Relaxed surfaces of Dy2O3 (Ia-3)

Miller indices refer to the conventional cell with roughly a = 10.6 Å. A slab's termination, or an adsorbate's site, needn't be the most stable one. Unless it was free, the lattice is the bulk crystal's, which may come from another functional.

A (111) slab (96 Dy and 144 O atoms), relaxed in r2SCAN with the first 80 atoms held:
240
Lattice="14.9876 0 0 7.4938 12.9796 0 0 0 32.7408" pbc="T T F"
O 15.074 2.024 13.789
O 9.203 11.893 13.789
O 20.686 12.042 13.789
O 11.155 1.846 14.04
O 3.515 2.396 14.04
O 7.812 8.737 14.04
O 17.025 5.136 14.167
O 10.923 8.647 14.167
O 17.015 12.176 14.167
O 7.726 2.207 14.308
O 5.543 5.185 14.308
O 9.213 5.587 14.308
Dy 3.504 0.141 14.642
Dy 5.62 2.964 14.642
Dy 13.114 2.964 14.642
Dy 9.611 3.385 14.642
Dy 7.25 6.63 14.642
Dy 5.864 9.875 14.642
Dy 0 0 14.841
Dy 7.494 0 14.841
Dy 3.747 6.49 14.841
Dy 11.241 6.49 14.841
Dy 16.618 3.104 15.039
Dy 15.231 6.349 15.039
Dy 12.871 9.594 15.039
Dy 9.367 10.016 15.039
Dy 16.861 10.016 15.039
Dy 18.978 12.839 15.039
O 13.268 7.393 15.374
O 16.939 7.794 15.374
O 14.756 10.772 15.374
O 5.466 0.804 15.514
O 11.558 4.332 15.514
O 5.457 7.844 15.514
O 14.67 4.242 15.641
O 18.966 10.583 15.641
O 11.327 11.134 15.641
O 1.796 0.937 15.893
O 13.278 1.086 15.893
O 7.408 10.956 15.893
O 9.203 3.24 16.848
O 5.698 3.389 16.848
O 7.58 6.35 16.848
O 7.812 0.084 17.1
O 3.661 6.173 17.1
O 11.009 6.723 17.1
O 17.015 3.523 17.226
O 9.531 9.462 17.226
O 18.417 12.974 17.226
O 15.219 6.534 17.367
O 13.036 9.512 17.367
O 16.707 9.913 17.367
Dy 5.864 1.222 17.701
Dy 10.997 4.467 17.701
Dy 5.62 7.29 17.701
Dy 13.114 7.29 17.701
Dy 17.104 7.712 17.701
Dy 14.744 10.957 17.701
Dy 7.494 4.327 17.9
Dy 14.988 4.327 17.9
Dy 11.241 10.816 17.9
Dy 18.734 10.816 17.9
Dy 12.871 0.941 18.099
Dy 1.873 1.363 18.099
Dy 9.367 1.363 18.099
Dy 3.99 4.186 18.099
Dy 9.124 7.431 18.099
Dy 7.737 10.676 18.099
O 14.756 2.119 18.433
O 20.762 11.719 18.433
O 9.445 12.121 18.433
O 12.96 5.13 18.574
O 19.052 8.659 18.574
O 12.95 12.17 18.574
O 3.979 1.93 18.701
O 11.327 2.481 18.701
O 7.176 8.569 18.701
O 7.408 2.303 18.952
O 9.29 5.264 18.952
O 5.784 5.413 18.952
O 5.688 3.268 7.747
O 9.313 3.292 7.747
O 7.48 6.419 7.747
O 7.719 0.042 8.06
O 3.671 6.274 8.06
O 11.091 6.664 8.06
O 16.966 3.481 8.23
O 15.173 6.553 8.205
O 9.519 9.526 8.23
O 13.076 9.543 8.205
O 16.714 9.864 8.205
O 18.478 12.953 8.23
Dy 7.494 4.327 8.487
Dy 5.959 1.289 8.638
Dy 10.892 4.516 8.638
Dy 5.63 7.175 8.638
Dy 13.103 7.331 8.564
Dy 17.075 7.682 8.564
Dy 14.785 10.946 8.564
Dy 9.366 1.359 8.798
Dy 3.987 4.189 8.798
Dy 15.09 4.409 8.812
Dy 9.128 7.432 8.798
Dy 11.261 10.686 8.812
Dy 18.612 10.864 8.812
Dy 12.797 0.901 9.053
Dy 1.876 1.446 9.053
Dy 7.808 10.632 9.053
O 14.679 2.108 9.181
O 20.81 11.658 9.181
O 9.474 12.193 9.181
O 12.999 5.085 9.412
O 19.072 8.714 9.412
O 12.892 12.159 9.412
O 3.979 1.887 9.583
O 11.364 2.503 9.583
O 7.138 8.59 9.583
O 7.429 2.332 9.804
O 9.254 5.268 9.804
O 5.799 5.38 9.804
O 16.71 7.565 10.724
O 13.184 7.705 10.724
O 15.069 10.689 10.724
O 15.322 4.397 10.976
O 11.134 10.492 10.976
O 18.507 11.071 10.976
O 9.532 0.812 11.115
O 3.431 4.319 11.115
O 9.518 7.849 11.115
O 13.02 0.814 11.235
O 1.689 1.297 11.235
O 7.773 10.868 11.235
Dy 14.696 2.314 11.591
Dy 13.345 5.543 11.573
Dy 18.502 8.786 11.573
Dy 13.116 11.63 11.573
Dy 20.623 11.57 11.591
Dy 9.644 12.075 11.591
Dy 3.777 2.205 11.782
Dy 11.19 2.168 11.782
Dy 7.515 8.607 11.782
Dy 14.988 8.653 11.784
Dy 7.755 2.037 11.963
Dy 5.38 5.245 11.963
Dy 9.346 5.698 11.963
Dy 16.894 5.687 11.982
Dy 11.465 8.485 11.982
Dy 16.603 11.788 11.982
O 5.776 3.057 12.331
O 9.452 3.474 12.331
O 7.253 6.449 12.331
O 4.049 0.004 12.458
O 12.96 3.505 12.458
O 5.472 9.471 12.458
O 11.474 6.25 12.579
O 18.825 6.811 12.579
O 14.664 12.897 12.579
O 14.906 6.627 12.823
O 16.783 9.596 12.823
O 13.274 9.737 12.823
O 16.702 7.57 19.918
O 13.192 7.71 19.918
O 15.069 10.679 19.918
O 15.311 4.409 20.162
O 11.15 10.495 20.162
O 18.501 11.056 20.162
O 9.522 0.822 20.283
O 3.445 4.323 20.283
O 9.515 7.835 20.283
O 13.029 0.853 20.41
O 1.717 1.27 20.41
O 7.735 10.857 20.41
Dy 14.726 2.29 20.778
Dy 13.372 5.518 20.759
Dy 18.51 8.821 20.759
Dy 13.081 11.62 20.759
Dy 20.629 11.608 20.778
Dy 9.607 12.061 20.778
Dy 3.717 2.122 20.959
Dy 11.292 2.158 20.959
Dy 7.473 8.7 20.959
Dy 14.988 8.653 20.957
Dy 7.785 2.012 21.15
Dy 5.344 5.232 21.15
Dy 9.352 5.736 21.15
Dy 16.86 5.676 21.168
Dy 11.473 8.521 21.168
Dy 16.63 11.763 21.168
O 5.805 3.029 21.506
O 9.462 3.513 21.506
O 7.215 6.438 21.506
O 4.063 0.008 21.626
O 12.95 3.514 21.626
O 5.469 9.458 21.626
O 11.468 6.235 21.764
O 18.841 6.814 21.764
O 14.653 12.91 21.764
O 14.906 6.617 22.016
O 16.792 9.601 22.016
O 13.265 9.742 22.016
O 15.053 1.995 22.937
O 9.189 11.926 22.937
O 20.721 12.038 22.937
O 11.117 1.824 23.157
O 3.514 2.44 23.157
O 7.85 8.716 23.157
O 17.083 5.147 23.329
O 10.903 8.592 23.329
O 16.977 12.221 23.329
O 7.802 2.218 23.56
O 5.514 5.114 23.56
O 9.165 5.648 23.56
Dy 5.618 2.88 23.687
Dy 9.684 3.425 23.687
Dy 7.179 6.674 23.687
Dy 3.506 0.138 23.943
Dy 13.115 2.968 23.943
Dy 11.364 6.443 23.929
Dy 18.714 6.62 23.929
Dy 5.86 9.874 23.943
Dy 14.885 12.897 23.929
Dy 16.522 3.038 24.102
Dy 9.357 10.131 24.102
Dy 19.083 12.79 24.102
Dy 15.19 6.36 24.177
Dy 12.9 9.624 24.177
Dy 16.872 9.975 24.177
Dy 0 0 24.254
O 5.515 0.846 24.511
O 11.497 4.353 24.511
O 13.261 7.443 24.535
O 5.469 7.781 24.511
O 16.899 7.763 24.535
O 14.802 10.753 24.535
O 14.762 4.284 24.68
O 18.884 10.643 24.68
O 11.317 11.032 24.68
O 13.168 1.035 24.994
O 1.806 1.058 24.994
O 7.507 10.887 24.994
